Relaxed structures from a DFT study of these cases:
- the reaction SiMe2(NMe2)2 → SiMe2(NMe2)* + NMe2* (SiMe2(NMe2)2 = bis(dimethylamino)dimethylsilane) on amorphous HfO2 with 6.7 OH per nm²
- the reaction O-H* + SiMe2(NMe2)2 → O-SiMe2(NMe2)* + HNMe2 (SiMe2(NMe2)2 = bis(dimethylamino)dimethylsilane) on amorphous HfO2 with 6.7 OH per nm²
- bis(dimethylamino)dimethylsilane adsorbed on amorphous HfO2 with 6.7 OH per nm²

They can include metastable forms and reference structures, such as a clean host or a free molecule. Learned potentials proposed many of the starting structures, and made any amorphous part.

A slab (C4H25Hf28NO63Si), relaxed in r2SCAN+rVV10 with the first 49 atoms held:
122
Lattice="11.0452 0 0 -0.3012 10.8186 0 0 0 35" pbc="T T F"
H 3.936 6.808 6
O 4.146 7.474 6.655
H 0.503 1.544 7.021
H 2.618 3.776 7.006
O 1.034 0.885 7.479
O 1.971 3.436 7.627
H 6.892 8.544 7.691
O 1.544 9.102 7.87
O 9.528 8.735 8.066
Hf 3.057 7.979 8.209
H 4.377 10.627 8.22
O 2.018 6.307 8.3
O 4.565 9.685 8.312
O 6.901 8.256 8.61
Hf -0.088 9.996 8.558
O 10.165 4.413 8.75
Hf 2.333 1.742 8.914
O 4.261 1.958 8.916
Hf 1.026 4.792 8.981
H 6.879 6.044 8.958
O 9.872 0.572 9.287
O 6.962 5.309 9.578
O 7.57 2.533 9.751
Hf 8.725 8.243 9.782
O 1.72 0.124 9.932
Hf 5.617 9.168 10.042
O 1.548 3.061 10.13
Hf 8.717 4.309 10.109
O 3.958 7.954 10.117
Hf 5.618 2.347 10.356
O 9.403 6.454 10.39
O 10.53 9.066 10.431
O 5.564 0.263 10.567
Hf 8.797 1.012 10.78
O 7.66 9.826 10.836
O 0.983 5.385 10.872
O 5.046 4.194 10.951
O 6.887 7.56 10.973
O 9.74 2.813 11.216
Hf 6.206 5.764 11.69
O 1.466 8.172 11.661
Hf 0.732 10.249 11.7
Hf -0.152 6.857 11.828
Hf 0.517 3.438 11.92
O 7.726 4.499 11.956
O 4.279 2.08 12.061
O 6.846 1.814 12.203
Hf 3.387 7.977 12.179
O 5.192 9.052 12.168
O 9.967 0.169 12.247
O 0.988 1.482 12.34
O 4.163 6.114 12.325
Hf 5.186 0.302 12.647
O 10.29 5.039 12.584
O 2.795 10.181 12.56
Hf 4.021 3.996 12.763
O 9.39 8.091 12.803
Hf 7.36 8.694 12.782
O 2.077 3.899 13.156
O 6.717 6.883 13.473
Hf 7.476 3.128 13.596
O 5.779 4.26 13.575
O 6.692 10.458 13.559
O 0.448 9.898 13.72
O 0.394 6.866 13.908
Hf 10.775 1.055 13.97
O -0.089 3.151 14.211
O 3.004 8.11 14.248
O 8.846 1.718 14.283
O 4.449 0.093 14.549
Hf 10.227 5.15 14.567
Hf 10.139 8.582 14.738
O 8.286 4.69 14.808
Hf 2.237 10.074 14.752
H 5.757 4.869 14.873
O 7.917 8.734 14.901
O 6.511 1.887 15.032
O 3.177 5.232 15.012
O 1.545 1.232 15.071
Hf 1.842 3.326 15.137
Hf 7.922 0.176 15.242
O 3.885 2.885 15.197
O 9.624 10.494 15.334
Hf 7.451 6.647 15.401
Hf 1.906 6.812 15.376
O 9.492 6.82 15.615
O 0.734 5.035 15.82
O 5.848 5.286 15.804
O 0.978 8.631 15.861
Hf 4.876 1.361 16.035
H 9.273 3.05 16.697
O 3.049 10.752 16.707
Hf 4.163 4.709 16.772
O 6.497 0.099 16.921
H 7.579 2.908 17.148
H 10.854 1.333 17.245
O 2.344 3.57 17.224
O 2.935 6.468 17.18
O 6.888 7.277 17.168
H 2.692 0.079 17.392
N 8.771 1.186 17.529
C 8.593 2.644 17.451
O 4.982 2.834 17.568
H 1.662 4.151 17.584
H 6.171 6.864 17.672
C 10.146 0.888 17.95
H 3.149 6.94 17.988
H 10.026 10.635 17.953
H 8.287 8.883 18.206
Si 7.44 0.276 18.264
H 8.819 3.125 18.412
H 5.019 2.773 18.523
O 4.902 5.522 18.488
H 10.354 1.297 18.948
H 5.66 5.131 18.928
C 7.807 9.518 18.949
H 6.988 8.922 19.358
H 6.678 2.29 19.545
C 6.594 1.207 19.648
H 5.537 0.936 19.726
H 8.51 9.734 19.759
H 7.062 0.935 20.597

A slab (C6H32Hf28N2O63Si), relaxed in r2SCAN+rVV10 with the first 49 atoms held:
132
Lattice="11.0452 0 0 -0.3012 10.8186 0 0 0 35" pbc="T T F"
H 3.936 6.808 6
O 4.146 7.474 6.655
H 0.503 1.544 7.021
H 2.618 3.776 7.006
O 1.034 0.885 7.479
O 1.971 3.436 7.627
H 6.892 8.544 7.691
O 1.544 9.102 7.87
O 9.528 8.735 8.066
Hf 3.057 7.979 8.209
H 4.377 10.627 8.22
O 2.018 6.307 8.3
O 4.565 9.685 8.312
O 6.901 8.256 8.61
Hf -0.088 9.996 8.558
O 10.165 4.413 8.75
Hf 2.333 1.742 8.914
O 4.261 1.958 8.916
Hf 1.026 4.792 8.981
H 6.879 6.044 8.958
O 9.872 0.572 9.287
O 6.962 5.309 9.578
O 7.57 2.533 9.751
Hf 8.725 8.243 9.782
O 1.72 0.124 9.932
Hf 5.617 9.168 10.042
O 1.548 3.061 10.13
Hf 8.717 4.309 10.109
O 3.958 7.954 10.117
Hf 5.618 2.347 10.356
O 9.403 6.454 10.39
O 10.53 9.066 10.431
O 5.564 0.263 10.567
Hf 8.797 1.012 10.78
O 7.66 9.826 10.836
O 0.983 5.385 10.872
O 5.046 4.194 10.951
O 6.887 7.56 10.973
O 9.74 2.813 11.216
Hf 6.206 5.764 11.69
O 1.466 8.172 11.661
Hf 0.732 10.249 11.7
Hf -0.152 6.857 11.828
Hf 0.517 3.438 11.92
O 7.726 4.499 11.956
O 4.279 2.08 12.061
O 6.846 1.814 12.203
Hf 3.387 7.977 12.179
O 5.192 9.052 12.168
O 9.995 0.157 12.215
O 0.995 1.487 12.344
O 4.167 6.119 12.329
O 10.293 5.041 12.583
O 2.785 10.165 12.564
Hf 5.246 0.299 12.663
Hf 4.022 3.983 12.762
O 9.392 8.098 12.835
Hf 7.359 8.727 12.814
O 2.076 3.913 13.163
O 6.763 6.863 13.45
Hf 7.469 3.132 13.578
O 5.768 4.301 13.596
O 6.706 10.45 13.631
O 0.445 9.888 13.721
O 0.412 6.847 13.908
Hf 10.754 1.05 13.95
O 8.843 1.748 14.161
O -0.084 3.151 14.203
O 3.019 8.118 14.267
O 4.406 0.177 14.512
Hf 10.265 5.128 14.567
O 8.287 4.739 14.737
Hf 2.238 10.096 14.72
H 5.693 5.047 14.807
Hf 10.143 8.573 14.755
O 3.192 5.259 15.014
O 7.899 8.614 14.99
O 1.528 1.232 15.059
O 6.529 1.941 15.074
Hf 1.835 3.304 15.133
O 3.878 2.921 15.18
Hf 7.521 6.589 15.317
O 9.597 10.47 15.281
Hf 7.964 0.345 15.417
Hf 1.901 6.821 15.374
O 5.789 5.487 15.747
O 9.543 6.784 15.65
O 0.764 5.024 15.823
O 0.978 8.623 15.871
Hf 4.872 1.382 16.039
O 3.285 0.026 16.706
Hf 4.16 4.717 16.723
O 5.994 10.722 16.751
H 7.568 3.163 16.868
H 9.303 3.496 16.94
N 8.783 1.449 17.091
H 2.548 0.336 17.242
O 2.382 3.569 17.22
O 2.894 6.416 17.242
H 10.868 1.797 17.335
C 8.497 2.842 17.338
O 5.046 2.913 17.493
O 7.261 6.611 17.477
H 10.358 0.122 17.57
H 1.68 4.118 17.591
H 5.072 7.975 17.627
C 10.049 1.155 17.723
H 6.437 6.122 17.937
H 3.13 7.086 17.889
H 8.207 9.109 17.885
H 3.767 9.099 18.029
H 7.873 6.979 18.118
H 5.65 3.021 18.232
C 4.749 8.736 18.338
Si 5.979 10.133 18.296
H 8.444 3.082 18.416
O 5.254 5.456 18.387
H 10.017 1.349 18.812
C 7.681 9.513 18.756
H 4.839 6.013 19.048
H 8.314 10.294 19.171
H 4.689 8.293 19.338
N 5.764 0.493 19.44
H 7.641 1.423 19.529
H 7.591 8.723 19.51
H 3.465 10.671 19.546
H 3.993 1.588 19.786
C 4.426 0.597 19.987
C 6.68 1.439 20.041
H 6.291 2.468 19.989
H 4.429 0.449 21.076
H 6.841 1.227 21.108

A slab (C4H25Hf28NO63Si), relaxed in r2SCAN+rVV10 with the first 49 atoms held:
122
Lattice="11.0452 0 0 -0.3012 10.8186 0 0 0 35" pbc="T T F"
H 3.936 6.808 6
O 4.146 7.474 6.655
H 0.503 1.544 7.021
H 2.618 3.776 7.006
O 1.034 0.885 7.479
O 1.971 3.436 7.627
H 6.892 8.544 7.691
O 1.544 9.102 7.87
O 9.528 8.735 8.066
Hf 3.057 7.979 8.209
H 4.377 10.627 8.22
O 2.018 6.307 8.3
O 4.565 9.685 8.312
O 6.901 8.256 8.61
Hf -0.088 9.996 8.558
O 10.165 4.413 8.75
Hf 2.333 1.742 8.914
O 4.261 1.958 8.916
Hf 1.026 4.792 8.981
H 6.879 6.044 8.958
O 9.872 0.572 9.287
O 6.962 5.309 9.578
O 7.57 2.533 9.751
Hf 8.725 8.243 9.782
O 1.72 0.124 9.932
Hf 5.617 9.168 10.042
O 1.548 3.061 10.13
Hf 8.717 4.309 10.109
O 3.958 7.954 10.117
Hf 5.618 2.347 10.356
O 9.403 6.454 10.39
O 10.53 9.066 10.431
O 5.564 0.263 10.567
Hf 8.797 1.012 10.78
O 7.66 9.826 10.836
O 0.983 5.385 10.872
O 5.046 4.194 10.951
O 6.887 7.56 10.973
O 9.74 2.813 11.216
Hf 6.206 5.764 11.69
O 1.466 8.172 11.661
Hf 0.732 10.249 11.7
Hf -0.152 6.857 11.828
Hf 0.517 3.438 11.92
O 7.726 4.499 11.956
O 4.279 2.08 12.061
O 6.846 1.814 12.203
Hf 3.387 7.977 12.179
O 5.192 9.052 12.168
O 9.981 0.181 12.252
O 1.009 1.501 12.368
O 4.186 6.136 12.362
O 10.281 5.047 12.59
O 2.784 10.197 12.562
Hf 5.142 0.301 12.655
Hf 7.386 8.699 12.741
Hf 4.032 3.94 12.826
O 9.406 8.111 12.825
O 2.056 4.086 13.154
O 6.788 6.868 13.437
O 6.727 10.469 13.464
Hf 7.458 3.155 13.58
O 5.793 4.333 13.626
O 0.451 9.914 13.737
O 0.402 6.871 13.92
Hf 10.778 1.068 13.996
O -0.055 3.165 14.206
O 8.857 1.76 14.287
O 3.014 8.112 14.254
O 4.492 0.034 14.554
Hf 10.265 5.161 14.573
O 3.795 2.714 14.707
O 8.29 4.748 14.809
Hf 10.173 8.614 14.767
Hf 2.274 10.11 14.765
O 7.862 8.72 14.903
O 6.533 1.901 14.988
H 5.612 5.133 14.998
Hf 7.86 0.178 15.135
O 1.514 1.214 15.117
Hf 1.889 3.317 15.101
O 3.252 5.193 15.253
Hf 7.483 6.629 15.299
Hf 1.94 6.801 15.379
O 9.573 10.512 15.378
O 9.501 6.847 15.638
O 0.755 5.055 15.825
O 5.774 5.603 15.876
O 0.99 8.626 15.872
Hf 4.855 1.554 15.986
O 3.392 0.064 16.717
O 6.498 0.097 16.736
Hf 4.173 4.857 17.074
H 5.926 10.07 17.11
O 2.356 3.553 17.186
H 2.7 0.327 17.333
O 4.983 3.079 17.253
O 2.808 6.633 17.304
O 7.108 7.296 17.345
H 1.608 4.121 17.42
H 6.381 6.737 17.916
H 2.853 7.348 17.94
H 7.834 7.614 17.888
O 5.382 5.993 18.465
H 6.657 3.322 19.285
H 2.692 2.594 19.455
H 4.441 2.45 19.578
N 3.703 4.42 19.617
H 1.623 4.755 19.578
C 3.578 2.996 19.949
Si 5.255 5.231 19.898
H 2.59 6.201 19.877
C 2.514 5.135 20.087
C 6.605 3.984 20.151
H 7.567 4.495 20.247
H 3.479 2.847 21.033
H 6.462 3.38 21.049
H 2.366 5.005 21.167
H 4.446 7.228 21.155
C 5.182 6.439 21.316
H 6.155 6.92 21.446
H 4.941 5.938 22.257

A slab (C4H25Hf28NO63Si), relaxed in r2SCAN+rVV10 with the first 49 atoms held:
122
Lattice="11.0452 0 0 -0.3012 10.8186 0 0 0 35" pbc="T T F"
H 3.936 6.808 6
O 4.146 7.474 6.655
H 0.503 1.544 7.021
H 2.618 3.776 7.006
O 1.034 0.885 7.479
O 1.971 3.436 7.627
H 6.892 8.544 7.691
O 1.544 9.102 7.87
O 9.528 8.735 8.066
Hf 3.057 7.979 8.209
H 4.377 10.627 8.22
O 2.018 6.307 8.3
O 4.565 9.685 8.312
O 6.901 8.256 8.61
Hf -0.088 9.996 8.558
O 10.165 4.413 8.75
Hf 2.333 1.742 8.914
O 4.261 1.958 8.916
Hf 1.026 4.792 8.981
H 6.879 6.044 8.958
O 9.872 0.572 9.287
O 6.962 5.309 9.578
O 7.57 2.533 9.751
Hf 8.725 8.243 9.782
O 1.72 0.124 9.932
Hf 5.617 9.168 10.042
O 1.548 3.061 10.13
Hf 8.717 4.309 10.109
O 3.958 7.954 10.117
Hf 5.618 2.347 10.356
O 9.403 6.454 10.39
O 10.53 9.066 10.431
O 5.564 0.263 10.567
Hf 8.797 1.012 10.78
O 7.66 9.826 10.836
O 0.983 5.385 10.872
O 5.046 4.194 10.951
O 6.887 7.56 10.973
O 9.74 2.813 11.216
Hf 6.206 5.764 11.69
O 1.466 8.172 11.661
Hf 0.732 10.249 11.7
Hf -0.152 6.857 11.828
Hf 0.517 3.438 11.92
O 7.726 4.499 11.956
O 4.279 2.08 12.061
O 6.846 1.814 12.203
Hf 3.387 7.977 12.179
O 5.192 9.052 12.168
O 9.981 0.18 12.252
O 1.009 1.502 12.368
O 4.187 6.136 12.362
O 10.281 5.047 12.59
O 2.784 10.197 12.561
Hf 5.14 0.301 12.655
Hf 7.386 8.699 12.742
Hf 4.032 3.94 12.827
O 9.405 8.111 12.825
O 2.055 4.086 13.154
O 6.789 6.867 13.439
O 6.727 10.469 13.464
Hf 7.458 3.155 13.579
O 5.793 4.332 13.625
O 0.451 9.913 13.736
O 0.4 6.872 13.92
Hf 10.778 1.068 13.996
O -0.054 3.165 14.206
O 8.857 1.76 14.287
O 3.014 8.109 14.252
O 4.492 0.033 14.554
Hf 10.264 5.162 14.573
O 3.795 2.713 14.707
O 8.289 4.749 14.809
Hf 10.173 8.613 14.767
Hf 2.273 10.112 14.767
O 7.862 8.72 14.904
O 6.534 1.901 14.989
H 5.613 5.13 15.001
Hf 7.861 0.178 15.134
O 1.515 1.213 15.115
Hf 1.889 3.317 15.1
O 3.253 5.19 15.252
Hf 7.482 6.628 15.3
Hf 1.942 6.8 15.378
O 9.574 10.512 15.378
O 9.5 6.848 15.64
O 0.756 5.056 15.824
O 5.774 5.6 15.879
O 0.992 8.627 15.87
Hf 4.857 1.552 15.985
O 3.392 0.061 16.716
O 6.498 0.095 16.736
Hf 4.171 4.854 17.076
H 5.927 10.067 17.107
O 2.353 3.551 17.185
H 2.703 0.322 17.336
O 4.981 3.075 17.256
O 2.809 6.633 17.303
O 7.091 7.306 17.345
H 1.605 4.118 17.422
H 6.372 6.743 17.911
H 2.862 7.35 17.936
H 7.806 7.629 17.897
O 5.375 5.986 18.468
H 6.651 3.314 19.332
H 2.687 2.586 19.458
H 4.437 2.45 19.581
N 3.691 4.417 19.62
H 1.609 4.741 19.576
Si 5.238 5.234 19.905
H 2.568 6.192 19.87
C 3.572 2.993 19.952
C 2.498 5.127 20.085
C 6.589 3.994 20.184
H 7.549 4.51 20.275
H 3.474 2.843 21.036
H 6.444 3.407 21.094
H 4.419 7.238 21.142
H 2.348 5.001 21.166
C 5.152 6.449 21.316
H 6.125 6.927 21.458
H 4.897 5.952 22.256
